Relaxed surfaces of PbMg3Cs4I12 (R-3m)

Miller indices refer to the conventional cell with roughly a = 8.4 Å, c = 42.9 Å. A slab's termination, or an adsorbate's site, needn't be the most stable one. Unless it was free, the lattice is the bulk crystal's, which may come from another functional.

A (01-12) slab (8 Cs, 24 I, 6 Mg and 2 Pb atoms), relaxed in r2SCAN with the first 18 atoms held:
40
Lattice="8.4736 0 0 0 15.0292 0 0 0 31.166" pbc="T T F"
I 2.199 12.832 12.7
I 6.275 12.832 12.7
Mg 4.237 10.799 13.244
Cs 0 4.975 13.826
I 4.237 5.086 13.766
I 2.199 8.794 13.798
I 6.274 8.794 13.798
Cs 4.237 0.822 14.984
I 0 0.958 15.129
I 4.237 11.683 16.037
Cs 0 11.818 16.182
Cs 4.237 7.665 17.34
I 2.038 3.847 17.368
I 6.436 3.847 17.368
I 0 7.554 17.4
Mg 0 1.842 17.922
I 2.038 14.838 18.466
I 6.436 14.838 18.466
I 4.237 2.989 8.169
Cs 4.237 14.631 9.806
I 2.18 6.234 10.432
I 6.293 6.234 10.432
I 4.237 9.981 10.468
Mg 4.237 4.261 10.564
Cs 0 9.555 10.771
I 2.207 2.216 11.749
I 6.266 2.216 11.749
Mg 4.237 7.418 12.074
Pb 0 0.178 12.218
Pb 4.237 12.463 18.948
Mg 0 5.222 19.092
I 2.029 10.424 19.417
I 6.444 10.424 19.417
Cs 4.237 3.085 20.395
Mg 0 8.38 20.602
I 0 2.66 20.698
I 2.056 6.407 20.734
I 6.417 6.407 20.734
Cs 0 13.039 21.361
I 0 9.651 22.997

A (01-15) slab (8 Cs, 24 I, 6 Mg and 2 Pb atoms), relaxed in r2SCAN with the first 13 atoms held:
40
Lattice="8.4736 0 0 4.2368 18.7491 0 0 0 27.504" pbc="T T F"
Cs 4.237 3.589 11.891
I 8.474 3.715 11.876
I 2.038 7.147 13.278
I 6.436 7.147 13.278
Mg 8.474 9.215 13.505
I 6.436 11.305 13.752
I 10.512 11.305 13.752
Pb 4.237 13.563 14.021
I 6.436 15.822 14.29
I 10.512 15.822 14.29
Mg 8.474 17.912 14.536
I 2.199 1.23 14.763
I 6.274 1.23 14.763
I 7.095 1.81 8.056
I 6.631 16.15 8.42
Pb 8.629 18.368 8.428
I 2.608 1.9 8.778
I 1.72 5.909 8.983
Mg 8.138 4.039 9.122
I 6.159 6.002 9.322
I 8.464 9.49 10.599
Cs 4.229 9.563 10.911
I 4.074 13.791 10.854
Mg 8.401 6.649 11.148
Cs 4.631 18.12 11.165
Cs 8.414 13.934 11.288
I 8.977 18.158 11.473
I 4.248 4.754 15.881
Cs 8.473 4.882 15.95
I 8.47 8.95 16.418
Cs 4.233 9.04 16.387
Cs 8.494 13.018 16.635
Mg 4.266 1.855 16.816
Cs 4.214 17.54 17.1
I 4.252 13.25 17.242
I 8.468 17.764 17.464
I 2.201 2.695 18.734
Mg 4.246 4.566 18.683
I 6.3 2.705 18.755
I 4.253 6.963 19.75
